Relaxed surfaces of LaTaO4 (P21/c)

Miller indices refer to the conventional cell with roughly a = 7.7 Å, b = 5.6 Å, c = 7.8 Å, beta = 101.5°. A slab's termination, or an adsorbate's site, needn't be the most stable one. Unless it was free, the lattice is the bulk crystal's, which may come from another functional.

A (100) slab (8 La, 32 O and 8 Ta atoms), relaxed in r2SCAN:
48
Lattice="5.5748 0 0 0 7.8173 0 0 0 28.9001" pbc="T T F"
O 2.826 1.947 7.895
O 5.536 5.856 7.895
O 0.055 2.238 8.216
O 2.732 6.147 8.216
La 1.318 0.187 8.506
La 1.47 4.096 8.506
Ta 4.096 2.055 9.321
Ta 4.266 5.964 9.321
O 4.604 0.1 9.406
O 3.758 4.009 9.406
O 2.337 1.528 10.348
O 0.45 5.437 10.348
O 5.126 2.3 11.059
O 3.236 6.209 11.059
O 1.861 3.756 11.932
O 0.927 7.665 11.932
Ta 1.293 1.855 11.977
Ta 1.494 5.764 11.977
O 2.725 1.588 13.239
O 0.063 5.497 13.239
La 4.064 3.682 13.261
La 4.298 7.591 13.261
O 0.089 1.894 13.572
O 2.698 5.802 13.572
O 2.877 3.537 15.328
O 5.485 7.446 15.328
La 1.277 1.749 15.639
La 1.511 5.657 15.639
O 5.512 3.842 15.661
O 2.85 7.751 15.661
Ta 4.08 3.575 16.924
Ta 4.282 7.484 16.924
O 4.648 1.674 16.968
O 3.714 5.583 16.968
O 2.339 3.13 17.841
O 0.449 7.039 17.841
O 5.125 3.902 18.552
O 3.238 7.811 18.552
O 0.971 1.421 19.494
O 1.817 5.33 19.494
Ta 1.309 3.375 19.579
Ta 1.479 7.284 19.579
La 4.257 1.335 20.394
La 4.105 5.243 20.394
O 2.842 3.192 20.684
O 5.52 7.101 20.684
O 0.039 3.484 21.006
O 2.748 7.392 21.006

A (012) slab (16 La, 64 O and 16 Ta atoms), relaxed in r2SCAN:
96
Lattice="7.6724 0 0 -1.5506 13.5285 0 0 0 28.6617" pbc="T T F"
O 2.077 0.874 8.026
O 2.91 3.675 8.434
O 1.74 10.487 8.608
O 6.45 4.815 8.839
O 6.543 9.762 8.775
O 4.7 7.18 8.88
Ta 1.767 2.323 9.122
O 5.318 0.651 9.163
O 0.032 7.288 9.338
La 1.804 12.847 9.291
Ta 0.533 9.27 9.394
La 2.507 5.97 9.495
O -0.064 1.718 9.635
La 5.138 3.036 9.591
La 4.323 9.48 9.677
Ta 6.065 6.3 9.85
O 2.298 8.272 10.06
Ta 5.266 13.503 10.238
O 4.221 11.879 10.255
O 2.943 1.646 10.369
O 1.258 3.931 10.503
O 4.445 5.212 10.57
O -0.704 12.598 10.587
O 0.413 9.968 11.122
O 5.708 8.051 11.268
O 6.846 5.452 11.651
O 1.651 12.643 11.674
O 2.025 6.066 11.876
O 6.436 0.415 11.985
O 4.993 2.809 11.992
Ta 0.809 4.598 12.212
O 3.728 9.686 12.153
Ta 0.017 11.652 12.317
La 1.792 8.378 12.511
La 2.494 1.463 12.722
O 0.091 2.759 12.804
O 6.04 10.692 12.768
La 4.385 5.069 12.947
La 3.591 11.947 12.852
Ta 5.371 8.783 12.968
O 2.421 3.782 13.224
Ta 6.057 2.029 13.372
O 4.115 7.418 13.507
O 1.253 10.703 13.451
O -0.309 13 13.618
O 4.484 0.822 13.763
O -0.7 8.05 13.777
O 0.472 5.449 14.141
O 5.65 3.485 14.521
O 6.822 0.884 14.885
O 1.638 8.112 14.899
O 4.88 9.462 15.044
O 2.006 1.516 15.154
O 3.318 11.759 15.211
Ta 0.065 6.905 15.29
O 3.701 5.152 15.438
Ta 0.751 0.151 15.694
La 1.737 3.865 15.715
La 0.981 10.516 15.81
O 6.031 6.175 15.858
La 3.628 7.471 15.939
O 6.204 11.771 15.893
La 4.329 0.556 16.151
Ta 4.554 10.81 16.345
Ta 5.313 4.336 16.45
O 0.844 12.776 16.509
O 1.129 6.125 16.67
O -0.314 8.519 16.677
O 4.097 2.868 16.786
O 6.948 3.482 17.01
O 2.921 9.819 16.987
O 0.414 0.883 17.394
O 4.158 12.494 17.54
O 1.677 3.722 18.092
O 5.276 9.865 18.075
O 4.863 5.003 18.159
O 3.179 7.288 18.292
Ta -0.694 8.96 18.423
O 0.35 10.583 18.407
O 3.824 0.662 18.601
Ta 0.057 2.634 18.812
O 6.186 7.216 19.027
La 0.248 12.982 18.984
La 0.984 5.898 19.071
La 3.615 2.964 19.166
O 6.09 1.646 19.323
Ta 4.038 13.193 19.268
La 2.767 9.615 19.371
Ta 4.355 6.611 19.539
O 0.804 8.283 19.499
O 1.422 1.754 19.782
O -0.328 4.119 19.823
O 5.701 12.7 19.887
O 2.831 11.975 20.054
O 3.212 5.259 20.227
O 4.045 8.06 20.635

A (10-2) slab (12 La, 48 O and 12 Ta atoms), relaxed in r2SCAN:
72
Lattice="5.5748 0 0 0 15.7793 0 0 0 26.3383" pbc="T T F"
O 2.141 6.499 7.781
O 0.647 14.389 7.781
La 3.99 5.04 8.307
La 4.373 12.929 8.307
O 2.737 3.195 8.715
O 0.05 11.085 8.715
O 2.617 0.486 8.819
O 0.171 8.376 8.819
O 5.309 3.027 8.915
O 3.053 10.917 8.915
Ta 3.947 1.825 9.434
Ta 1.528 7.129 9.389
Ta 4.415 9.714 9.434
Ta 1.26 15.018 9.389
O 5.244 0.372 9.815
O 0.114 5.772 9.776
O 3.119 8.261 9.815
O 2.673 13.662 9.776
O 2.752 5.639 10.224
O 0.036 13.529 10.224
La 1.35 3.716 10.697
La 1.437 11.606 10.697
O 3.565 2.335 11.157
O 4.798 10.224 11.157
O 0.931 7.774 11.49
O 1.856 15.664 11.49
La 4.315 6.513 11.82
La 4.048 14.403 11.82
O 5.393 4.522 12.37
O 2.969 12.412 12.37
O 0.345 2.014 12.62
O 2.442 9.903 12.62
O 2.755 4.244 12.788
O 0.033 12.134 12.788
Ta 4.211 3.054 13.122
Ta 4.152 10.943 13.122
Ta 1.423 0.494 13.216
Ta 1.364 8.383 13.216
O 2.82 7.193 13.55
O 5.542 15.082 13.55
O 3.133 1.534 13.718
O 5.23 9.423 13.718
O 0.182 6.915 13.968
O 2.606 14.805 13.968
La 1.26 4.924 14.518
La 1.527 12.813 14.518
O 4.644 3.663 14.848
O 3.719 11.552 14.848
O 0.777 1.213 15.181
O 2.01 9.102 15.181
La 4.225 7.721 15.641
La 4.138 15.611 15.641
O 2.823 5.798 16.114
O 5.539 13.688 16.114
O 2.456 3.176 16.523
O 0.331 11.065 16.523
O 5.461 5.665 16.563
O 2.902 13.555 16.563
Ta 1.16 1.723 16.905
Ta 4.047 4.308 16.949
Ta 1.628 9.612 16.905
Ta 4.315 12.198 16.949
O 2.521 0.52 17.423
O 0.266 8.41 17.423
O 5.404 3.061 17.519
O 2.958 10.951 17.519
O 5.525 0.353 17.623
O 2.838 8.242 17.623
La 1.585 6.397 18.031
La 1.202 14.287 18.031
O 3.434 4.938 18.558
O 4.928 12.827 18.558

A (001) slab (8 La, 32 O and 8 Ta atoms), relaxed in r2SCAN:
48
Lattice="5.5748 0 0 0 7.6724 0 0 0 30.1674" pbc="T T F"
O 1.915 2.256 7.787
La 4.001 3.469 8.236
O 5.425 5.674 8.416
O 2.924 5.402 8.741
O 5.095 0.877 8.786
Ta 4.194 6.863 9.172
Ta 1.344 1.684 9.435
O 2.389 0.076 9.601
O 0.035 3.199 9.898
O 2.714 2.913 10.16
La 1.284 5.165 10.429
O 4.765 6.559 10.897
O 0.933 1.275 11.609
La 4.303 2.532 11.967
O 2.841 4.963 12.262
O 5.466 4.52 12.539
O 3.28 0.099 12.861
Ta 4.246 6.077 12.939
Ta 1.45 0.872 13.387
O 0.478 6.857 13.494
O 2.682 2.438 13.762
O 0.049 2.03 14.018
La 1.514 4.4 14.353
O 3.706 5.657 14.704
O 1.868 0.465 15.463
La 4.061 1.722 15.814
O 5.526 4.091 16.149
O 2.892 3.684 16.405
O 5.097 6.937 16.673
Ta 4.125 5.249 16.781
Ta 1.329 0.045 17.228
O 2.295 6.022 17.306
O 0.109 1.602 17.628
O 2.734 1.158 17.905
La 1.272 3.59 18.2
O 4.642 4.847 18.558
O 0.81 7.235 19.271
La 4.291 0.957 19.738
O 2.861 3.209 20.007
O 5.54 2.923 20.27
O 3.185 6.046 20.567
Ta 4.231 4.438 20.733
Ta 1.381 6.931 20.995
O 2.65 0.719 21.427
O 0.48 5.245 21.381
O 0.15 0.447 21.752
La 1.574 2.653 21.931
O 3.66 3.866 22.38

A (100) slab (12 La, 48 O and 12 Ta atoms), relaxed in r2SCAN with the first 28 atoms held:
72
Lattice="5.5748 0 0 0 7.8173 0 0 0 36.4201" pbc="T T F"
O 0.097 1.901 13.56
O 2.69 5.81 13.56
O 2.885 3.53 15.34
O 5.478 7.438 15.34
La 1.267 1.756 15.617
La 1.521 5.665 15.617
O 5.522 3.851 15.69
O 2.84 7.76 15.69
O 4.649 1.672 16.946
O 3.713 5.581 16.946
Ta 4.096 3.621 16.953
Ta 4.266 7.53 16.953
O 2.324 3.087 17.814
O 0.464 6.996 17.814
O 5.111 3.865 18.606
O 3.251 7.774 18.606
O 0.926 1.371 19.475
Ta 1.308 3.331 19.467
O 1.861 5.28 19.475
Ta 1.479 7.24 19.467
O 2.735 3.101 20.73
O 0.052 7.01 20.73
La 4.308 1.288 20.803
La 4.054 5.196 20.803
O 0.097 3.423 21.08
O 2.69 7.331 21.08
O 5.478 1.143 22.86
O 2.885 5.051 22.86
O 2.826 1.943 7.883
O 5.536 5.852 7.883
O 0.054 2.235 8.201
O 2.733 6.144 8.201
La 1.318 0.184 8.491
La 1.469 4.093 8.491
Ta 4.098 2.052 9.309
Ta 4.265 5.961 9.309
O 4.605 0.097 9.393
O 3.757 4.005 9.393
O 2.339 1.522 10.336
O 0.448 5.431 10.336
O 5.133 2.298 11.042
O 3.229 6.206 11.042
O 1.868 3.753 11.925
O 0.919 7.662 11.925
Ta 1.297 1.858 11.961
Ta 1.49 5.767 11.961
O 2.726 1.578 13.229
O 0.061 5.487 13.229
La 4.053 3.677 13.272
La 4.309 7.586 13.272
La 1.266 3.275 23.148
La 1.522 7.184 23.148
O 2.848 1.466 23.191
O 5.514 5.374 23.191
Ta 4.278 1.185 24.459
O 4.656 3.199 24.495
Ta 4.084 5.094 24.459
O 3.707 7.108 24.495
O 0.442 0.746 25.378
O 2.346 4.655 25.378
O 3.236 1.522 26.084
O 5.126 5.43 26.084
O 0.97 2.947 27.027
O 1.817 6.856 27.027
Ta 1.477 0.991 27.111
Ta 1.31 4.9 27.111
La 4.257 2.86 27.929
La 4.105 6.768 27.929
O 5.52 0.809 28.219
O 2.842 4.717 28.219
O 2.749 1.1 28.538
O 0.039 5.009 28.538
